Crystal record: Hf2NbIn (Cmcm)

Hf2NbIn was modelled from Hf2NbAl (Cmcm; itself a constructed crystal) by replacing Al by In.

Method
The DFT code relaxed the cell in r2SCAN, with the DFT code's soft PAW datasets, plane waves to 500 eV, Gaussian smearing of 0.1 eV. A copy was also relaxed with the hybrid HSE06, PBEsol and the machine-learned potential PET-OMat-S.

Computing times, on virtual CPUs of a shared AMD EPYC server
Method | k-points | One run
r2SCAN | 7×7×8 | 1.9 min on 1 CPU
PBEsol | 7×7×8 | 80 s on 1 CPU
r2SCAN+SOC | 7×7×8 | 69 s on 4 CPUs
HSE06 | 6×6×7 | 52 s on 8 CPUs
HISS | 6×6×7 | 54 s on 8 CPUs
PET-OMat-S | n/a | under 1 s on 1 CPU
One run is the wall time to compute the 8-atom cell from scratch, at fixed geometry with those k-points, plus any analysis of its bands, orbitals and charges, which differs between methods.

HSE06 tends to make a metal's bands too wide and its moments too large, so a GGA is often nearer to measurement. The density of states is a broadened average over interpolated bands, and can be 20% or more from the value at the Fermi level itself.

Structure
The crystal is orthorhombic, Cmcm (No. 63), with a = 6.503 Å, b = 10.155 Å, c = 4.996 Å. Its sites are In 4c (0, 0.1580, 1/4); Nb 4c (0, 0.6366, 1/4); Hf 8g (0.252, 0.3994, 1/4).

Properties
Property | Method and value
Formation energy (eV/atom) | r2SCAN gives −0.164, HSE06 gives −0.141, PBEsol gives −0.138, PET-OMat-S gives −0.121
Volume per atom (Å³) | r2SCAN gives 20.62, HSE06 gives 20.75, PBEsol gives 20.02, PET-OMat-S gives 20.86
Bulk modulus (GPa) | r2SCAN gives 122, PBEsol gives 126, PET-OMat-S gives 115
Density of states at E_F (states/eV per atom) | r2SCAN gives 0.85, HSE06 gives 0.67, PBEsol gives 0.89
Shear modulus (GPa) | r2SCAN gives 50, PBEsol gives 49, PET-OMat-S gives 46
Debye temperature from elasticity (K) | r2SCAN gives 255, PBEsol gives 252, PET-OMat-S gives 246
Highest phonon at Γ (cm⁻¹) | PBEsol gives 188, PET-OMat-S gives 178

It has no band gap in r2SCAN, and the states at the Fermi level are mainly Hf d and Nb d. It has none in HSE06 or HISS either.

Stability
At 0 K, PBEsol finds no imaginary vibration at the zone centre.